Relaxed surfaces of Mg2CdTeSe2 (Cmc21)

Miller indices refer to the conventional cell with roughly a = 13.2 Å, b = 7.6 Å, c = 7.2 Å. A slab's termination, or an adsorbate's site, needn't be the most stable one. Unless it was free, the lattice is the bulk crystal's, which may come from another functional.

A (110) slab with H added as an adsorbate (4 Cd, 1 H, 8 Mg, 8 Se and 4 Te atoms), relaxed in r2SCAN+rVV10 with the first 12 atoms held:
25
Lattice="7.0644 0 0 0 7.5392 0 0 0 25.2415" pbc="T T F"
Te 0.866 6.146 5.747
Se 4.478 1.44 5.828
Mg 6.839 0.985 6.478
Cd 3.408 6.759 6.57
Mg 3.603 2.629 7.883
Se 1.013 2.543 8.063
Mg 0.075 4.962 8.119
Se 4.537 5.008 8.214
Te 4.49 1.199 10.148
Cd 0.261 1.187 10.244
Se 1.021 6.162 10.224
Mg 3.601 6.094 10.354
Mg 0.056 5.174 12.379
Cd 3.793 2.55 12.496
Se 4.548 5.113 12.533
Te 0.969 2.552 12.578
Se 0.995 6.326 14.447
Mg 3.569 6.364 14.578
Se 4.582 1.209 14.688
Mg 0.106 1.16 14.852
Mg 3.321 2.627 16.345
Cd 0.614 4.754 16.621
Se 0.97 2.164 16.994
Te 3.943 5.205 17.13
H 5.846 5.219 17.15

A (110) slab with H added as an adsorbate (4 Cd, 1 H, 8 Mg, 8 Se and 4 Te atoms, net moment 1 μB), relaxed in r2SCAN+rVV10 with the first 12 atoms held:
25
Lattice="7.0644 0 0 0 7.5392 0 0 0 25.2415" pbc="T T F"
Te 0.866 6.146 5.747
Se 4.478 1.44 5.828
Mg 6.839 0.985 6.478
Cd 3.408 6.759 6.57
Mg 3.603 2.629 7.883
Se 1.013 2.543 8.063
Mg 0.075 4.962 8.119
Se 4.537 5.008 8.214
Te 4.49 1.199 10.148
Cd 0.261 1.187 10.244
Se 1.021 6.162 10.224
Mg 3.601 6.094 10.354
Mg 0.075 5.153 12.374
Cd 3.789 2.508 12.532
Se 4.573 5.068 12.475
Te 0.946 2.507 12.618
Se 0.95 6.265 14.533
Mg 3.548 6.163 14.594
Se 4.491 1.058 14.682
Mg 7.062 1.087 14.873
H 3.299 4.234 15.101
Cd 6.978 4.47 16.141
Mg 3.205 2.669 16.169
Se 0.876 2.236 16.96
Te 4.427 5.046 17.087

A (110) slab with H added as an adsorbate (4 Cd, 1 H, 8 Mg, 8 Se and 4 Te atoms, net moment 1 μB), relaxed in r2SCAN+rVV10 with the first 12 atoms held:
25
Lattice="7.0644 0 0 0 7.5392 0 0 0 25.2415" pbc="T T F"
Te 0.866 6.146 5.747
Se 4.478 1.44 5.828
Mg 6.839 0.985 6.478
Cd 3.408 6.759 6.57
Mg 3.603 2.629 7.883
Se 1.013 2.543 8.063
Mg 0.075 4.962 8.119
Se 4.537 5.008 8.214
Te 4.49 1.199 10.148
Cd 0.261 1.187 10.244
Se 1.021 6.162 10.224
Mg 3.601 6.094 10.354
Mg 0.07 5.181 12.4
Cd 3.796 2.536 12.498
Se 4.56 5.095 12.505
Te 0.97 2.551 12.583
Se 1.013 6.332 14.489
Mg 3.609 6.31 14.574
Se 4.574 1.166 14.667
Mg 0.092 1.174 14.861
Mg 3.336 2.62 16.314
Cd 0.487 4.771 16.608
Se 0.967 2.218 16.986
Te 4.373 5.077 16.987
H 2.409 5.28 17.331

A (110) slab with H added as an adsorbate (4 Cd, 1 H, 8 Mg, 8 Se and 4 Te atoms, net moment 1 μB), relaxed in r2SCAN+rVV10 with the first 12 atoms held:
25
Lattice="7.0644 0 0 0 7.5392 0 0 0 25.2415" pbc="T T F"
Te 0.866 6.146 5.747
Se 4.478 1.44 5.828
Mg 6.839 0.985 6.478
Cd 3.408 6.759 6.57
Mg 3.603 2.629 7.883
Se 1.013 2.543 8.063
Mg 0.075 4.962 8.119
Se 4.537 5.008 8.214
Te 4.49 1.199 10.148
Cd 0.261 1.187 10.244
Se 1.021 6.162 10.224
Mg 3.601 6.094 10.354
Mg 0.041 5.179 12.356
Cd 3.772 2.512 12.513
Se 4.527 5.076 12.515
Te 0.934 2.536 12.63
Se 0.919 6.342 14.437
Mg 3.494 6.259 14.59
Se 4.499 1.126 14.692
Mg 0.015 1.164 14.939
Cd 6.691 4.373 15.789
Mg 3.23 2.598 16.316
Te 4.217 5.028 16.971
Se 1.131 1.519 17.282
H 1.753 0.181 17.419

A (110) slab with O added as an adsorbate (4 Cd, 8 Mg, 1 O, 8 Se and 4 Te atoms), relaxed in r2SCAN+rVV10 with the first 16 atoms held:
25
Lattice="7.0644 0 0 0 7.5392 0 0 0 25.2415" pbc="T T F"
Te 0.866 6.147 5.748
Se 4.479 1.441 5.828
Mg 6.84 0.987 6.482
Cd 3.409 6.76 6.57
Mg 3.603 2.63 7.883
Se 1.014 2.545 8.065
Mg 0.074 4.963 8.12
Se 4.537 5.008 8.214
Te 4.49 1.199 10.147
Cd 0.261 1.187 10.245
Se 1.021 6.162 10.225
Mg 3.6 6.094 10.354
Mg 0.068 5.173 12.388
Cd 3.793 2.541 12.496
Se 4.553 5.105 12.516
Te 0.958 2.53 12.594
Se 0.915 6.333 14.526
Mg 3.514 6.293 14.578
Se 4.535 1.182 14.725
Mg 0.056 1.192 14.906
O 3.743 4.845 15.82
Mg 3.361 2.973 16.121
Cd 0.093 4.641 16.369
Se 1.084 2.338 16.932
Te 4.707 5.136 17.584

A (110) slab with O added as an adsorbate (4 Cd, 8 Mg, 1 O, 8 Se and 4 Te atoms), relaxed in r2SCAN+rVV10 with the first 16 atoms held:
25
Lattice="7.0644 0 0 0 7.5392 0 0 0 25.2415" pbc="T T F"
Te 0.866 6.147 5.748
Se 4.479 1.441 5.828
Mg 6.84 0.987 6.482
Cd 3.409 6.76 6.57
Mg 3.603 2.63 7.883
Se 1.014 2.545 8.065
Mg 0.074 4.963 8.12
Se 4.537 5.008 8.214
Te 4.49 1.199 10.147
Cd 0.261 1.187 10.245
Se 1.021 6.162 10.225
Mg 3.6 6.094 10.354
Mg 0.068 5.173 12.388
Cd 3.793 2.541 12.496
Se 4.553 5.105 12.516
Te 0.958 2.53 12.594
Se 0.961 6.292 14.512
Se 4.685 1.1 14.578
Mg 3.568 6.297 14.616
Mg 0.228 1.19 14.963
O 1.667 1.834 16.146
Mg 3.417 2.58 16.161
Cd 6.72 4.777 16.165
Te 4.118 5.063 17.038
Se 0.386 2.574 17.288

A (110) slab with O added as an adsorbate (4 Cd, 8 Mg, 1 O, 8 Se and 4 Te atoms), relaxed in r2SCAN+rVV10 with the first 16 atoms held:
25
Lattice="7.0644 0 0 0 7.5392 0 0 0 25.2415" pbc="T T F"
Te 0.866 6.147 5.748
Se 4.479 1.441 5.828
Mg 6.84 0.987 6.482
Cd 3.409 6.76 6.57
Mg 3.603 2.63 7.883
Se 1.014 2.545 8.065
Mg 0.074 4.963 8.12
Se 4.537 5.008 8.214
Te 4.49 1.199 10.147
Cd 0.261 1.187 10.245
Se 1.021 6.162 10.225
Mg 3.6 6.094 10.354
Mg 0.068 5.173 12.388
Cd 3.793 2.541 12.496
Se 4.553 5.105 12.516
Te 0.958 2.53 12.594
Se 1.059 6.232 14.523
Mg 3.641 6.382 14.565
Se 4.506 1.271 14.716
Mg 0.033 1.059 14.811
Cd 0.013 4.485 16.268
Mg 3.151 2.468 16.547
Se 0.716 2.121 16.972
Te 4.676 5.608 17.069
O 3.667 4.008 17.41

A (110) slab with O added as an adsorbate (4 Cd, 8 Mg, 1 O, 8 Se and 4 Te atoms), relaxed in r2SCAN+rVV10 with the first 16 atoms held:
25
Lattice="7.0644 0 0 0 7.5392 0 0 0 25.2415" pbc="T T F"
Te 0.866 6.147 5.748
Se 4.479 1.441 5.828
Mg 6.84 0.987 6.482
Cd 3.409 6.76 6.57
Mg 3.603 2.63 7.883
Se 1.014 2.545 8.065
Mg 0.074 4.963 8.12
Se 4.537 5.008 8.214
Te 4.49 1.199 10.147
Cd 0.261 1.187 10.245
Se 1.021 6.162 10.225
Mg 3.6 6.094 10.354
Mg 0.068 5.173 12.388
Cd 3.793 2.541 12.496
Se 4.553 5.105 12.516
Te 0.958 2.53 12.594
Se 0.997 6.36 14.474
Mg 3.608 6.307 14.64
Se 4.522 1.204 14.73
Mg 0.074 1.216 15
O 1 2.79 15.878
Cd 6.774 4.611 15.922
Mg 2.996 2.61 16.249
Te 4.306 4.94 16.976
Se 0.96 1.676 17.491

A (110) slab with S added as an adsorbate (4 Cd, 8 Mg, 1 S, 8 Se and 4 Te atoms), relaxed in r2SCAN+rVV10 with the first 16 atoms held:
25
Lattice="7.0644 0 0 0 7.5392 0 0 0 25.2415" pbc="T T F"
Te 0.866 6.147 5.748
Se 4.479 1.441 5.828
Mg 6.84 0.987 6.482
Cd 3.409 6.76 6.57
Mg 3.603 2.63 7.883
Se 1.014 2.545 8.065
Mg 0.074 4.963 8.12
Se 4.537 5.008 8.214
Te 4.49 1.199 10.147
Cd 0.261 1.187 10.245
Se 1.021 6.162 10.225
Mg 3.6 6.094 10.354
Mg 0.068 5.173 12.388
Cd 3.793 2.541 12.496
Se 4.553 5.105 12.516
Te 0.958 2.53 12.594
Se 1.087 6.198 14.535
Mg 3.677 6.355 14.583
Se 4.516 1.267 14.672
Mg 0.041 1.022 14.791
Mg 3.135 2.264 16.549
Cd 0.468 4.437 16.501
Se 0.696 1.894 17.037
Te 4.995 5.767 16.999
S 3.124 4.35 17.671

A (110) slab with S added as an adsorbate (4 Cd, 8 Mg, 1 S, 8 Se and 4 Te atoms), relaxed in r2SCAN+rVV10 with the first 16 atoms held:
25
Lattice="7.0644 0 0 0 7.5392 0 0 0 25.2415" pbc="T T F"
Te 0.866 6.147 5.748
Se 4.479 1.441 5.828
Mg 6.84 0.987 6.482
Cd 3.409 6.76 6.57
Mg 3.603 2.63 7.883
Se 1.014 2.545 8.065
Mg 0.074 4.963 8.12
Se 4.537 5.008 8.214
Te 4.49 1.199 10.147
Cd 0.261 1.187 10.245
Se 1.021 6.162 10.225
Mg 3.6 6.094 10.354
Mg 0.068 5.173 12.388
Cd 3.793 2.541 12.496
Se 4.553 5.105 12.516
Te 0.958 2.53 12.594
Se 0.956 6.282 14.487
Mg 3.576 6.447 14.508
Se 4.633 1.258 14.686
Mg 0.148 1.146 14.913
Mg 3.531 2.778 16.424
Cd 0.513 4.494 16.384
S 3.35 5.288 16.628
Se 1.206 2.057 17.001
Te 5.24 4.439 17.965

A (110) slab with S added as an adsorbate (4 Cd, 8 Mg, 1 S, 8 Se and 4 Te atoms), relaxed in r2SCAN+rVV10 with the first 16 atoms held:
25
Lattice="7.0644 0 0 0 7.5392 0 0 0 25.2415" pbc="T T F"
Te 0.866 6.147 5.748
Se 4.479 1.441 5.828
Mg 6.84 0.987 6.482
Cd 3.409 6.76 6.57
Mg 3.603 2.63 7.883
Se 1.014 2.545 8.065
Mg 0.074 4.963 8.12
Se 4.537 5.008 8.214
Te 4.49 1.199 10.147
Cd 0.261 1.187 10.245
Se 1.021 6.162 10.225
Mg 3.6 6.094 10.354
Mg 0.068 5.173 12.388
Cd 3.793 2.541 12.496
Se 4.553 5.105 12.516
Te 0.958 2.53 12.594
Se 1.137 6.337 14.411
Se 4.501 1.122 14.597
Mg 3.701 6.227 14.662
Mg 0.016 1.064 14.782
Cd 0.217 4.963 16.414
Mg 4.547 2.562 16.683
S 6.954 1.622 17.14
Te 4.632 5.257 17.103
Se 1.662 3.05 17.406

A (110) slab (4 Cd, 8 Mg, 8 Se and 4 Te atoms), relaxed in r2SCAN+rVV10 with the first 16 atoms held:
24
Lattice="7.0644 0 0 0 7.5392 0 0 0 25.2415" pbc="T T F"
Te 0.866 6.147 5.748
Se 4.479 1.441 5.828
Mg 6.84 0.987 6.482
Cd 3.409 6.76 6.57
Mg 3.603 2.63 7.883
Se 1.014 2.545 8.065
Mg 0.074 4.963 8.12
Se 4.537 5.008 8.214
Te 4.49 1.199 10.147
Cd 0.261 1.187 10.245
Se 1.021 6.162 10.225
Mg 3.6 6.094 10.354
Mg 0.068 5.173 12.388
Cd 3.793 2.541 12.496
Se 4.553 5.105 12.516
Te 0.958 2.53 12.594
Se 1.001 6.255 14.536
Mg 3.607 6.302 14.619
Se 4.536 1.183 14.679
Mg 0.058 1.094 14.852
Cd 6.92 4.502 16.166
Mg 3.292 2.741 16.259
Se 0.928 2.285 16.911
Te 4.381 5.117 17
